Relaxed crystal structures

Nb2CP (P63/mmc), relaxed in r2SCAN+rVV10:
{"group": "P6_3/mmc", "cell": {"a": 3.298, "c": 11.53}, "sites": [["Nb", "4f", "1/3", "2/3", 0.0998], ["P", "2d", "1/3", "2/3", 0.75], ["C", "2a", 0, 0, 0]]}

Nb4C2PS2 (R3m), relaxed in r2SCAN+rVV10:
{"group": "R3m", "cell": {"a": 3.29, "c": 43.066}, "sites": [["P", "3a", 0, 0, 0], ["Nb", "3a", 0, 0, 0.3737], ["Nb", "3a", 0, 0, 0.293], ["C", "3a", 0, 0, 0.7339], ["C", "3a", 0, 0, 0.5994], ["Nb", "3a", 0, 0, 0.0946], ["Nb", "3a", 0, 0, 0.9053], ["S", "3a", 0, 0, 0.4653], ["S", "3a", 0, 0, 0.2014]]}

Nb4C2PCl2 (R3m), relaxed in r2SCAN+rVV10:
{"group": "R3m", "cell": {"a": 3.32, "c": 43.456}, "sites": [["P", "3a", 0, 0, 0], ["Nb", "3a", 0, 0, 0.3728], ["Nb", "3a", 0, 0, 0.2938], ["C", "3a", 0, 0, 0.7331], ["C", "3a", 0, 0, 0.6002], ["Nb", "3a", 0, 0, 0.0901], ["Nb", "3a", 0, 0, 0.9098], ["Cl", "3a", 0, 0, 0.465], ["Cl", "3a", 0, 0, 0.2017]]}

Nb3CP2 (P63/mmc), relaxed in r2SCAN+rVV10:
{"group": "P6_3/mmc", "cell": {"a": 3.318, "c": 18.058}, "sites": [["Nb", "4f", "1/3", "2/3", 0.063], ["Nb", "2c", "1/3", "2/3", 0.25], ["P", "4f", "2/3", "1/3", 0.1603], ["C", "2a", 0, 0, 0]]}

Nb4C2PBr2 (R3m), relaxed in r2SCAN+rVV10:
{"group": "R3m", "cell": {"a": 3.358, "c": 44.819}, "sites": [["P", "3a", 0, 0, 0], ["Nb", "3a", 0, 0, 0.3714], ["Nb", "3a", 0, 0, 0.2953], ["C", "3a", 0, 0, 0.7306], ["C", "3a", 0, 0, 0.6027], ["Nb", "3a", 0, 0, 0.0866], ["Nb", "3a", 0, 0, 0.9134], ["Br", "3a", 0, 0, 0.4637], ["Br", "3a", 0, 0, 0.203]]}

Nb4C2PF2 (R3m), relaxed in r2SCAN+rVV10:
{"group": "R3m", "cell": {"a": 3.265, "c": 37.719}, "sites": [["P", "3a", 0, 0, 0], ["Nb", "3a", 0, 0, 0.3792], ["Nb", "3a", 0, 0, 0.2875], ["C", "3a", 0, 0, 0.7445], ["C", "3a", 0, 0, 0.5889], ["Nb", "3a", 0, 0, 0.105], ["Nb", "3a", 0, 0, 0.8951], ["F", "3a", 0, 0, 0.4735], ["F", "3a", 0, 0, 0.1928]]}

Nb4C2PCl2 (R3m), relaxed in r2SCAN+rVV10:
{"group": "R3m", "cell": {"a": 3.221, "c": 45.251}, "sites": [["P", "3a", 0, 0, 0], ["Nb", "3a", 0, 0, 0.3715], ["Nb", "3a", 0, 0, 0.2952], ["C", "3a", 0, 0, 0.7327], ["C", "3a", 0, 0, 0.6007], ["Nb", "3a", 0, 0, 0.0916], ["Nb", "3a", 0, 0, 0.9084], ["Cl", "3a", 0, 0, 0.799], ["Cl", "3a", 0, 0, 0.5344]]}

Nb4PN2Cl2 (R3m), relaxed in PBE:
{"group": "R3m", "cell": {"a": 3.343, "c": 46.152}, "sites": [["P", "3a", 0, 0, 0], ["Nb", "3a", 0, 0, 0.3701], ["Nb", "3a", 0, 0, 0.2965], ["N", "3a", 0, 0, 0.73], ["N", "3a", 0, 0, 0.6034], ["Nb", "3a", 0, 0, 0.0827], ["Nb", "3a", 0, 0, 0.9173], ["Cl", "3a", 0, 0, 0.4558], ["Cl", "3a", 0, 0, 0.2109]]}

Nb4NiP (I422), relaxed in r2SCAN+rVV10:
{"group": "I422", "cell": {"a": 6.121, "c": 4.963}, "sites": [["Nb", "8j", 0.16, 0.66, 0.25], ["Ni", "2a", 0, 0, 0], ["P", "2b", 0, 0, 0.5]]}

Nb6C3P2Cl2 (P-3m1), relaxed in r2SCAN+rVV10:
{"group": "P-3m1", "cell": {"a": 3.312, "c": 20.26}, "sites": [["C", "1a", 0, 0, 0], ["Nb", "2d", "1/3", "2/3", 0.0563], ["P", "2d", "2/3", "1/3", 0.1417], ["Nb", "2d", "1/3", "2/3", 0.2265], ["C", "2c", 0, 0, 0.2847], ["Nb", "2d", "2/3", "1/3", 0.3359], ["Cl", "2d", "1/3", "2/3", 0.4251]]}
